Relaxed structures: monolayer SnSe on RuO2(110)

The learned potential PET-MAD placed the sheet on the contact. DFT then relaxed the sheet and the contact's outer planes.

The sheet on a slab of the contact (O72Ru36Se12Sn12), relaxed in r2SCAN+rVV10:
132
Lattice="0 9.0005 0 -12.4894 0 0 0 0 28.1631" pbc="T T F"
O -6.245 0 7.051
O 0 0 7.051
O -6.245 3 7.051
O 0 3 7.051
O -6.245 6 7.051
O 0 6 7.051
O -10.582 1.5 8.114
O -8.152 1.5 8.114
O -4.337 1.5 8.114
O -1.907 1.5 8.114
O -10.582 4.5 8.114
O -8.152 4.5 8.114
O -4.337 4.5 8.114
O -1.907 4.5 8.114
O -10.582 7.5 8.114
O -8.152 7.5 8.114
O -4.337 7.5 8.114
O -1.907 7.5 8.114
Ru -9.367 0 8.19
Ru -3.122 0 8.19
Ru -6.245 1.5 8.19
Ru 0 1.5 8.19
Ru -9.367 3 8.19
Ru -3.122 3 8.19
Ru -6.245 4.5 8.19
Ru 0 4.5 8.19
Ru -9.367 6 8.19
Ru -3.122 6 8.19
Ru -6.245 7.5 8.19
Ru 0 7.5 8.19
O -6.245 0 9.493
O 0 0 9.493
O -6.245 3 9.493
O 0 3 9.493
O -6.245 6 9.493
O 0 6 9.493
O -9.367 0 10.098
O -3.122 0 10.098
O -9.367 3 10.098
O -3.122 3 10.098
O -9.367 6 10.098
O -3.122 6 10.098
Ru -6.245 0 11.39
Ru 0 0 11.39
O -11.274 1.5 11.394
Ru -9.367 1.5 11.39
O -7.46 1.5 11.394
O -5.03 1.5 11.394
Ru -3.122 1.5 11.39
O -1.215 1.5 11.394
Ru -6.245 3 11.39
Ru 0 3 11.39
O -11.274 4.5 11.394
Ru -9.367 4.5 11.39
O -7.46 4.5 11.394
O -5.03 4.5 11.394
Ru -3.122 4.5 11.39
O -1.215 4.5 11.394
Ru -6.245 6 11.39
Ru 0 6 11.39
O -11.274 7.5 11.394
Ru -9.367 7.5 11.39
O -7.46 7.5 11.394
O -5.03 7.5 11.394
Ru -3.122 7.5 11.39
O -1.215 7.5 11.394
O -9.367 0 12.652
O -3.122 0 12.652
O -9.367 3 12.652
O -3.122 3 12.652
O -9.367 6 12.652
O -3.122 6 12.652
O -6.245 0 13.318
O 0 0 13.318
O -6.245 3 13.318
O 0 3 13.318
O -6.245 6 13.318
O 0 6 13.318
Ru -6.26 1.516 14.54
Ru -9.356 3.131 14.531
Ru -3.124 8.999 14.512
O -4.366 1.474 14.639
O -1.897 1.476 14.627
Ru -12.473 1.559 14.615
O -8.182 1.559 14.568
Ru -3.121 2.989 14.607
O -10.721 4.474 14.628
O -8.009 4.487 14.569
Ru -6.177 4.483 14.624
Ru -9.366 5.861 14.597
Ru -3.12 6.032 14.621
O -8.191 7.45 14.633
Ru -12.465 7.492 14.572
Ru -6.284 7.511 14.568
O -4.383 7.544 14.643
O -1.878 7.532 14.6
Ru -9.36 0.01 14.651
O -10.537 1.576 14.665
O -4.319 4.505 14.71
O -1.934 4.505 14.673
Ru -0.076 4.464 14.659
O -10.537 7.442 14.698
O -12.373 0.021 15.663
O -6.421 0.088 15.824
O -6.24 6.026 15.854
O -0.027 6.026 15.899
O -0.102 2.948 16.013
O -6.316 2.841 16.056
Se -9.198 0.247 17.281
Se -9.279 5 17.343
Sn -6.839 1.486 17.482
Sn -11.495 6.755 17.626
Sn -11.385 2.438 17.728
Sn -2.804 2.423 17.733
Sn -2.957 6.331 17.652
Sn -7.01 6.655 17.691
Se -4.616 0.256 18.127
Se -0.856 0.527 18.217
Se -5.002 4.741 18.273
Se -0.844 4.759 18.468
Se -7.174 2.509 19.933
Sn -9.325 4.694 20.254
Se -2.899 7.108 20.272
Se -2.93 2.62 20.447
Sn -9.219 8.89 20.368
Se -11.214 2.827 20.698
Se -11.184 7.013 20.734
Sn -5.147 4.211 20.845
Se -7.152 7.259 20.762
Sn -0.86 8.906 20.831
Sn -4.991 8.976 20.814
Sn -0.867 4.504 21.128

The sheet on a slab of the contact (O96Ru48Se12Sn12), relaxed in r2SCAN+rVV10:
168
Lattice="0 9.0005 0 -12.4894 0 0 0 0 31.3778" pbc="T T F"
O -9.367 0 7.045
O -3.122 0 7.045
O -9.367 3 7.045
O -3.122 3 7.045
O -9.367 6 7.045
O -3.122 6 7.045
O -11.274 1.5 8.103
O -7.46 1.5 8.103
O -5.03 1.5 8.103
O -1.215 1.5 8.103
O -11.274 4.5 8.103
O -7.46 4.5 8.103
O -5.03 4.5 8.103
O -1.215 4.5 8.103
O -11.274 7.5 8.103
O -7.46 7.5 8.103
O -5.03 7.5 8.103
O -1.215 7.5 8.103
Ru -6.245 0 8.182
Ru 0 0 8.182
Ru -9.367 1.5 8.182
Ru -3.122 1.5 8.182
Ru -6.245 3 8.182
Ru 0 3 8.182
Ru -9.367 4.5 8.182
Ru -3.122 4.5 8.182
Ru -6.245 6 8.182
Ru 0 6 8.182
Ru -9.367 7.5 8.182
Ru -3.122 7.5 8.182
O -9.367 0 9.481
O -3.122 0 9.481
O -9.367 3 9.481
O -3.122 3 9.481
O -9.367 6 9.481
O -3.122 6 9.481
O -6.245 0 10.087
O 0 0 10.087
O -6.245 3 10.087
O 0 3 10.087
O -6.245 6 10.087
O 0 6 10.087
Ru -9.367 0 11.38
Ru -3.122 0 11.38
O -10.582 1.5 11.385
O -8.152 1.5 11.385
Ru -6.245 1.5 11.38
O -4.337 1.5 11.385
O -1.907 1.5 11.385
Ru 0 1.5 11.38
Ru -9.367 3 11.38
Ru -3.122 3 11.38
O -10.582 4.5 11.385
O -8.152 4.5 11.385
Ru -6.245 4.5 11.38
O -4.337 4.5 11.385
O -1.907 4.5 11.385
Ru 0 4.5 11.38
Ru -9.367 6 11.38
Ru -3.122 6 11.38
O -10.582 7.5 11.385
O -8.152 7.5 11.385
Ru -6.245 7.5 11.38
O -4.337 7.5 11.385
O -1.907 7.5 11.385
Ru 0 7.5 11.38
O -6.245 0 12.651
O 0 0 12.651
O -6.245 3 12.651
O 0 3 12.651
O -6.245 6 12.651
O 0 6 12.651
O -9.367 0 13.322
O -3.122 0 13.322
O -9.367 3 13.322
O -3.122 3 13.322
O -9.367 6 13.322
O -3.122 6 13.322
Ru -6.245 0 14.593
Ru 0 0 14.593
O -11.274 1.5 14.593
Ru -9.367 1.5 14.593
O -7.46 1.5 14.593
O -5.03 1.5 14.593
Ru -3.122 1.5 14.593
O -1.215 1.5 14.593
Ru -6.245 3 14.593
Ru 0 3 14.593
O -11.274 4.5 14.593
Ru -9.367 4.5 14.593
O -7.46 4.5 14.593
O -5.03 4.5 14.593
Ru -3.122 4.5 14.593
O -1.215 4.5 14.593
Ru -6.245 6 14.593
Ru 0 6 14.593
O -11.274 7.5 14.593
Ru -9.367 7.5 14.593
O -7.46 7.5 14.593
O -5.03 7.5 14.593
Ru -3.122 7.5 14.593
O -1.215 7.5 14.593
O -9.367 0 15.857
O -3.122 0 15.857
O -9.367 3 15.857
O -3.122 3 15.857
O -9.367 6 15.857
O -3.122 6 15.857
O -6.245 0 16.518
O 0 0 16.518
O -6.245 3 16.518
O 0 3 16.518
O -6.245 6 16.518
O 0 6 16.518
Ru -0.016 1.519 17.742
Ru -3.108 3.126 17.731
Ru -9.369 8.998 17.713
Ru -3.118 0.009 17.847
O -10.609 1.474 17.841
O -8.15 1.482 17.834
Ru -6.231 1.584 17.833
O -1.939 1.556 17.773
Ru -9.37 2.992 17.795
Ru -12.427 4.48 17.827
O -4.47 4.466 17.845
O -1.77 4.488 17.774
Ru -3.125 5.863 17.791
Ru -9.365 6.03 17.811
O -1.948 7.449 17.833
O -10.626 7.541 17.846
O -8.125 7.53 17.801
Ru -6.221 7.499 17.767
Ru -0.042 7.513 17.765
O -4.29 1.579 17.882
Ru -6.318 4.439 17.873
O -10.566 4.506 17.908
O -8.181 4.501 17.876
O -4.296 7.444 17.899
O -6.152 0.035 18.855
O -0.171 0.093 19.028
O -12.487 6.028 19.052
O -6.269 6.015 19.079
O -0.075 2.837 19.267
O -6.347 2.942 19.261
Se -2.938 0.223 20.495
Se -3.034 4.968 20.591
Sn -0.579 1.476 20.691
Sn -5.251 6.733 20.823
Sn -9.198 6.357 20.878
Sn -0.771 6.638 20.895
Sn -9.024 2.419 20.951
Sn -5.104 2.401 20.955
Se -10.848 0.244 21.34
Se -7.086 0.511 21.441
Se -11.24 4.745 21.477
Se -7.092 4.757 21.672
Se -0.918 2.499 23.139
Sn -3.064 4.686 23.477
Se -9.139 7.1 23.509
Sn -2.97 8.884 23.573
Se -9.169 2.614 23.665
Se -4.968 2.813 23.883
Se -4.932 7.004 23.931
Se -0.898 7.248 23.937
Sn -11.387 4.21 24.048
Sn -11.229 8.974 24.023
Sn -7.093 8.895 24.055
Sn -7.106 4.498 24.33
